Relaxed crystal structures

In32O47Se (C2), relaxed in r2SCANh:
{"group": "C2", "cell": {"a": 19.113, "b": 11.031, "c": 11.715, "beta": 123.72}, "sites": [["In", "4c", 0.0541, 0, 0.1588], ["In", "4c", 0.054, 0.0012, 0.6605], ["In", "4c", 0.0541, 0.504, 0.159], ["In", "4c", 0.0536, 0.7542, 0.9116], ["In", "4c", 0.0537, 0.7559, 0.4101], ["In", "4c", 0.0546, 0.5115, 0.6732], ["In", "4c", 0.056, 0.2535, 0.9184], ["In", "4c", 0.0622, 0.2356, 0.3931], ["In", "4c", 0.1935, 0.254, 0.8365], ["In", "4c", 0.1942, 0.5015, 0.5888], ["In", "4c", 0.197, 0.0034, 0.0889], ["In", "4c", 0.197, 0.7532, 0.341], ["In", "4c", 0.1985, 0.0028, 0.5907], ["In", "4c", 0.1977, 0.5061, 0.0907], ["In", "4c", 0.1978, 0.7555, 0.8443], ["In", "4c", 0.2025, 0.2535, 0.3382], ["O", "2a", 0, 0.3556, 0], ["O", "2a", 0, 0.854, 0], ["O", "2b", 0, 0.8541, 0.5], ["O", "4c", 0.0005, 0.4012, 0.7587], ["O", "4c", 0.0002, 0.9018, 0.2486], ["O", "4c", 0.0743, 0.0758, 0.001], ["O", "4c", 0.0739, 0.1713, 0.7607], ["O", "4c", 0.0742, 0.5824, 0.4989], ["O", "4c", 0.0743, 0.6793, 0.2492], ["O", "4c", 0.0748, 0.0688, 0.4949], ["O", "4c", 0.075, 0.5792, 0.0017], ["O", "4c", 0.0748, 0.6841, 0.754], ["O", "4c", 0.0784, 0.1784, 0.2394], ["O", "4c", 0.1752, 0.8283, 0.4999], ["O", "4c", 0.1763, 0.3302, 0.9999], ["O", "4c", 0.1765, 0.8273, 0.0018], ["O", "4c", 0.1761, 0.9289, 0.7504], ["O", "4c", 0.1767, 0.4294, 0.2477], ["O", "4c", 0.1768, 0.4323, 0.7545], ["O", "4c", 0.1774, 0.9282, 0.251], ["O", "4c", 0.179, 0.3281, 0.4948], ["O", "4c", 0.2473, 0.1537, 0.7465], ["O", "4c", 0.2477, 0.6515, 0.7517], ["O", "4c", 0.2495, 0.1064, 0.9985], ["O", "4c", 0.2496, 0.6041, 0.5016], ["Se", "2b", 0, 0.3386, 0.5]]}

In31AsO48 (R3), relaxed in r2SCANh:
{"group": "R3", "cell": {"a": 10.96, "c": 29.168}, "sites": [["In", "3a", 0, 0, 0], ["In", "3a", 0, 0, 0.1064], ["In", "3a", 0, 0, 0.2482], ["In", "3a", 0, 0, 0.3555], ["In", "3a", 0, 0, 0.4996], ["In", "3a", 0, 0, 0.6063], ["In", "3a", 0, 0, 0.7528], ["In", "9b", 0.0014, 0.4982, 0.4986], ["In", "9b", 0.001, 0.5021, 0.7497], ["In", "9b", 0.0021, 0.4992, 0.3572], ["In", "9b", 0.0032, 0.5005, 0.1049], ["In", "9b", 0.165, 0.3349, 0.9407], ["In", "9b", 0.1654, 0.8311, 0.3324], ["In", "9b", 0.1661, 0.3344, 0.5838], ["In", "9b", 0.166, 0.8319, 0.1895], ["As", "3a", 0, 0, 0.8623], ["O", "9b", 0.0004, 0.3523, 0.5528], ["O", "9b", 0.0023, 0.8516, 0.553], ["O", "9b", 0.0041, 0.1492, 0.3017], ["O", "9b", 0.004, 0.1615, 0.798], ["O", "9b", 0.0065, 0.3542, 0.051], ["O", "9b", 0.0159, 0.6813, 0.1371], ["O", "9b", 0.0162, 0.8519, 0.8892], ["O", "9b", 0.0168, 0.8325, 0.3855], ["O", "9b", 0.0178, 0.185, 0.6358], ["O", "9b", 0.02, 0.6843, 0.6355], ["O", "9b", 0.0211, 0.1851, 0.1368], ["O", "9b", 0.1499, 0.1474, 0.0534], ["O", "9b", 0.1655, 0.481, 0.6373], ["O", "9b", 0.1648, 0.6887, 0.886], ["O", "9b", 0.1679, 0.6859, 0.3852], ["O", "9b", 0.1692, 0.4818, 0.1361]]}

ScIn31O48 (R3), relaxed in r2SCANh:
{"group": "R3", "cell": {"a": 10.963, "c": 29.031}, "sites": [["Sc", "3a", 0, 0, 0], ["In", "3a", 0, 0, 0.1061], ["In", "3a", 0, 0, 0.2493], ["In", "3a", 0, 0, 0.3562], ["In", "3a", 0, 0, 0.4993], ["In", "3a", 0, 0, 0.6062], ["In", "3a", 0, 0, 0.7491], ["In", "3a", 0, 0, 0.8561], ["In", "9b", 0.0004, 0.5, 0.7492], ["In", "9b", 0.0001, 0.5001, 0.8562], ["In", "9b", 0.0015, 0.5012, 0.6064], ["In", "9b", 0.1666, 0.3334, 0.8326], ["In", "9b", 0.1667, 0.3338, 0.5827], ["In", "9b", 0.1671, 0.3348, 0.6895], ["In", "9b", 0.1666, 0.8332, 0.3326], ["In", "9b", 0.1666, 0.8333, 0.4395], ["O", "9b", 0, 0.1485, 0.5528], ["O", "9b", 0, 0.3515, 0.3027], ["O", "9b", 0.0002, 0.3519, 0.8026], ["O", "9b", 0.0003, 0.6485, 0.5529], ["O", "9b", 0.0001, 0.8516, 0.8026], ["O", "9b", 0.0018, 0.1475, 0.0519], ["O", "9b", 0.0183, 0.185, 0.3861], ["O", "9b", 0.0182, 0.1851, 0.8858], ["O", "9b", 0.0178, 0.6843, 0.3859], ["O", "9b", 0.018, 0.8333, 0.136], ["O", "9b", 0.0189, 0.8332, 0.6361], ["O", "9b", 0.1491, 0.1485, 0.3028], ["O", "9b", 0.1662, 0.4816, 0.386], ["O", "9b", 0.1666, 0.4816, 0.8862], ["O", "9b", 0.1666, 0.685, 0.1361], ["O", "9b", 0.172, 0.6848, 0.6361]]}

In32O47S (C2), relaxed in r2SCANh:
{"group": "C2", "cell": {"a": 19.086, "b": 11.018, "c": 11.681, "beta": 123.6}, "sites": [["In", "4c", 0.0539, 0, 0.1593], ["In", "4c", 0.0539, 0.0008, 0.6603], ["In", "4c", 0.054, 0.5031, 0.1593], ["In", "4c", 0.0543, 0.5092, 0.6703], ["In", "4c", 0.0536, 0.7532, 0.9114], ["In", "4c", 0.0537, 0.7546, 0.4102], ["In", "4c", 0.0555, 0.2527, 0.917], ["In", "4c", 0.06, 0.2386, 0.3961], ["In", "4c", 0.1941, 0.2531, 0.837], ["In", "4c", 0.1946, 0.501, 0.5889], ["In", "4c", 0.197, 0.0025, 0.0891], ["In", "4c", 0.1975, 0.5048, 0.0905], ["In", "4c", 0.1969, 0.7525, 0.3407], ["In", "4c", 0.1981, 0.0021, 0.5904], ["In", "4c", 0.1976, 0.7543, 0.8433], ["In", "4c", 0.2012, 0.2526, 0.3386], ["O", "2a", 0, 0.3547, 0], ["O", "2a", 0, 0.8535, 0], ["O", "2b", 0, 0.8535, 0.5], ["O", "4c", 0.0005, 0.4006, 0.7569], ["O", "4c", 0.0001, 0.901, 0.2489], ["O", "4c", 0.0743, 0.0755, 0.001], ["O", "4c", 0.074, 0.172, 0.7587], ["O", "4c", 0.0741, 0.5808, 0.4996], ["O", "4c", 0.0743, 0.6785, 0.2494], ["O", "4c", 0.0747, 0.0699, 0.4961], ["O", "4c", 0.0748, 0.5781, 0.0014], ["O", "4c", 0.0747, 0.6822, 0.7532], ["O", "4c", 0.0774, 0.1779, 0.242], ["O", "4c", 0.1753, 0.8273, 0.4999], ["O", "4c", 0.1762, 0.3289, 0.9999], ["O", "4c", 0.1765, 0.4308, 0.7533], ["O", "4c", 0.1764, 0.8265, 0.0015], ["O", "4c", 0.1761, 0.9281, 0.7503], ["O", "4c", 0.1765, 0.4286, 0.2482], ["O", "4c", 0.177, 0.9277, 0.2508], ["O", "4c", 0.1783, 0.3271, 0.4959], ["O", "4c", 0.2479, 0.1525, 0.7472], ["O", "4c", 0.2482, 0.6507, 0.7513], ["O", "4c", 0.2496, 0.1053, 0.9988], ["O", "4c", 0.2495, 0.6034, 0.5011], ["S", "2b", 0, 0.3414, 0.5]]}

In31AlO48 (R3), relaxed in r2SCANh:
{"group": "R3", "cell": {"a": 10.93, "c": 28.941}, "sites": [["In", "3a", 0, 0, 0], ["In", "3a", 0, 0, 0.1067], ["In", "3a", 0, 0, 0.2495], ["In", "3a", 0, 0, 0.3566], ["In", "3a", 0, 0, 0.499], ["In", "3a", 0, 0, 0.6066], ["In", "3a", 0, 0, 0.8558], ["In", "9b", 0.0008, 0.5012, 0.6068], ["In", "9b", 0.0017, 0.5015, 0.4991], ["In", "9b", 0.0072, 0.5052, 0.3581], ["In", "9b", 0.1664, 0.3335, 0.5834], ["In", "9b", 0.1662, 0.3338, 0.1898], ["In", "9b", 0.1655, 0.3347, 0.3332], ["In", "9b", 0.1666, 0.8327, 0.0829], ["In", "9b", 0.1694, 0.3406, 0.4396], ["Al", "3a", 0, 0, 0.7524], ["O", "9b", 0, 0.8515, 0.553], ["O", "9b", 0.0007, 0.3517, 0.0529], ["O", "9b", 0.0021, 0.3538, 0.5523], ["O", "9b", 0.0019, 0.649, 0.3042], ["O", "9b", 0.0068, 0.1436, 0.7997], ["O", "9b", 0.0172, 0.8329, 0.8861], ["O", "9b", 0.0179, 0.1852, 0.1364], ["O", "9b", 0.0184, 0.1854, 0.636], ["O", "9b", 0.0183, 0.6837, 0.1361], ["O", "9b", 0.0207, 0.8322, 0.3861], ["O", "9b", 0.1489, 0.0006, 0.3031], ["O", "9b", 0.1513, 0.1487, 0.0535], ["O", "9b", 0.1642, 0.1473, 0.7219], ["O", "9b", 0.1641, 0.4816, 0.1361], ["O", "9b", 0.1661, 0.481, 0.6369], ["O", "9b", 0.1657, 0.6847, 0.8865]]}

In31SbO48 (R3), relaxed in r2SCANh:
{"group": "R3", "cell": {"a": 11.008, "c": 29.017}, "sites": [["In", "3a", 0, 0, 0], ["In", "3a", 0, 0, 0.1071], ["In", "3a", 0, 0, 0.2487], ["In", "3a", 0, 0, 0.4993], ["In", "3a", 0, 0, 0.6062], ["In", "3a", 0, 0, 0.7504], ["In", "3a", 0, 0, 0.8572], ["In", "9b", 0.0004, 0.4997, 0.5003], ["In", "9b", 0.0033, 0.5008, 0.7502], ["In", "9b", 0.1665, 0.3338, 0.583], ["In", "9b", 0.1657, 0.831, 0.4401], ["In", "9b", 0.1663, 0.8328, 0.9406], ["In", "9b", 0.1665, 0.3336, 0.6904], ["In", "9b", 0.1666, 0.8324, 0.1903], ["In", "9b", 0.168, 0.8298, 0.3331], ["Sb", "3a", 0, 0, 0.3578], ["O", "9b", 0.0002, 0.3524, 0.0532], ["O", "9b", 0.0002, 0.6471, 0.3028], ["O", "9b", 0.0011, 0.1466, 0.3045], ["O", "9b", 0.0013, 0.6491, 0.8041], ["O", "9b", 0.0011, 0.8523, 0.5529], ["O", "9b", 0.0174, 0.8189, 0.3858], ["O", "9b", 0.0181, 0.1845, 0.1372], ["O", "9b", 0.0186, 0.1848, 0.6362], ["O", "9b", 0.0192, 0.335, 0.8872], ["O", "9b", 0.0188, 0.834, 0.887], ["O", "9b", 0.1481, 0.1464, 0.0536], ["O", "9b", 0.1492, 0.001, 0.8039], ["O", "9b", 0.1658, 0.4818, 0.6369], ["O", "9b", 0.1662, 0.6847, 0.8874], ["O", "9b", 0.1666, 0.482, 0.136], ["O", "9b", 0.168, 0.6825, 0.3866]]}

In31GaO48 (R3), relaxed in r2SCANh:
{"group": "R3", "cell": {"a": 10.942, "c": 28.97}, "sites": [["In", "3a", 0, 0, 0], ["In", "3a", 0, 0, 0.1068], ["In", "3a", 0, 0, 0.2497], ["In", "3a", 0, 0, 0.3568], ["In", "3a", 0, 0, 0.4993], ["In", "3a", 0, 0, 0.6067], ["In", "3a", 0, 0, 0.8557], ["In", "9b", 0.0008, 0.5011, 0.4994], ["In", "9b", 0.0007, 0.501, 0.6068], ["In", "9b", 0.0049, 0.5033, 0.3577], ["In", "9b", 0.1664, 0.3338, 0.1899], ["In", "9b", 0.1657, 0.3342, 0.3332], ["In", "9b", 0.1665, 0.3335, 0.5834], ["In", "9b", 0.1666, 0.8327, 0.0831], ["In", "9b", 0.1687, 0.339, 0.4398], ["Ga", "3a", 0, 0, 0.751], ["O", "9b", 0.0001, 0.8516, 0.5532], ["O", "9b", 0.0007, 0.3518, 0.0531], ["O", "9b", 0.0013, 0.3531, 0.5527], ["O", "9b", 0.0015, 0.6488, 0.3041], ["O", "9b", 0.0051, 0.1457, 0.801], ["O", "9b", 0.0175, 0.8331, 0.8864], ["O", "9b", 0.0181, 0.1851, 0.1366], ["O", "9b", 0.0183, 0.1853, 0.6362], ["O", "9b", 0.0184, 0.684, 0.1363], ["O", "9b", 0.0203, 0.8324, 0.3863], ["O", "9b", 0.1488, 0.0006, 0.3033], ["O", "9b", 0.1506, 0.1487, 0.0535], ["O", "9b", 0.1648, 0.4817, 0.1363], ["O", "9b", 0.1662, 0.4812, 0.6369], ["O", "9b", 0.1659, 0.6845, 0.8866], ["O", "9b", 0.1699, 0.1526, 0.7213]]}

BiIn31O48 (R3), relaxed in r2SCANh:
{"group": "R3", "cell": {"a": 11.013, "c": 29.066}, "sites": [["Bi", "3a", 0, 0, 0], ["In", "3a", 0, 0, 0.1112], ["In", "3a", 0, 0, 0.2534], ["In", "3a", 0, 0, 0.3607], ["In", "3a", 0, 0, 0.5036], ["In", "3a", 0, 0, 0.6105], ["In", "3a", 0, 0, 0.7543], ["In", "3a", 0, 0, 0.8609], ["In", "9b", 0.0003, 0.4996, 0.0038], ["In", "9b", 0.0003, 0.5007, 0.5036], ["In", "9b", 0.0006, 0.5006, 0.1109], ["In", "9b", 0.0022, 0.5029, 0.2537], ["In", "9b", 0.0057, 0.5041, 0.3612], ["In", "9b", 0.1664, 0.3334, 0.0871], ["In", "9b", 0.1663, 0.3338, 0.1937], ["In", "9b", 0.1684, 0.3385, 0.9434], ["O", "9b", 0.0005, 0.1486, 0.557], ["O", "9b", 0.0006, 0.6475, 0.0578], ["O", "9b", 0.0027, 0.8544, 0.3069], ["O", "9b", 0.0156, 0.835, 0.641], ["O", "9b", 0.0178, 0.1837, 0.8917], ["O", "9b", 0.0178, 0.1848, 0.3905], ["O", "9b", 0.0175, 0.3335, 0.1408], ["O", "9b", 0.0188, 0.684, 0.8896], ["O", "9b", 0.0187, 0.8335, 0.1403], ["O", "9b", 0.0196, 0.3344, 0.6409], ["O", "9b", 0.1485, 0.148, 0.8076], ["O", "9b", 0.148, 0.6843, 0.6406], ["O", "9b", 0.1524, 0.0037, 0.0582], ["O", "9b", 0.167, 0.4822, 0.8901], ["O", "9b", 0.1679, 0.4818, 0.3911], ["O", "9b", 0.1676, 0.6856, 0.1404]]}

In31SbO48 (R3), no spin, relaxed in r2SCANh:
{"group": "R3", "cell": {"a": 11.008, "c": 29.017}, "sites": [["In", "3a", 0, 0, 0], ["In", "3a", 0, 0, 0.1071], ["In", "3a", 0, 0, 0.2487], ["In", "3a", 0, 0, 0.4993], ["In", "3a", 0, 0, 0.6062], ["In", "3a", 0, 0, 0.7504], ["In", "3a", 0, 0, 0.8572], ["In", "9b", 0.0004, 0.4997, 0.5003], ["In", "9b", 0.0033, 0.5008, 0.7502], ["In", "9b", 0.1665, 0.3338, 0.583], ["In", "9b", 0.1656, 0.831, 0.4401], ["In", "9b", 0.1663, 0.8328, 0.9406], ["In", "9b", 0.1665, 0.3336, 0.6904], ["In", "9b", 0.1666, 0.8324, 0.1903], ["In", "9b", 0.1681, 0.8298, 0.3331], ["Sb", "3a", 0, 0, 0.3578], ["O", "9b", 0.0002, 0.3524, 0.0532], ["O", "9b", 0.0002, 0.6471, 0.3028], ["O", "9b", 0.0011, 0.1466, 0.3045], ["O", "9b", 0.0013, 0.6491, 0.8041], ["O", "9b", 0.0011, 0.8524, 0.5529], ["O", "9b", 0.0174, 0.8189, 0.3858], ["O", "9b", 0.0181, 0.1845, 0.1372], ["O", "9b", 0.0186, 0.1848, 0.6362], ["O", "9b", 0.0192, 0.335, 0.8872], ["O", "9b", 0.0188, 0.834, 0.887], ["O", "9b", 0.1481, 0.1464, 0.0536], ["O", "9b", 0.1492, 0.001, 0.8039], ["O", "9b", 0.1658, 0.4818, 0.6369], ["O", "9b", 0.1662, 0.6847, 0.8874], ["O", "9b", 0.1666, 0.482, 0.136], ["O", "9b", 0.168, 0.6825, 0.3866]]}
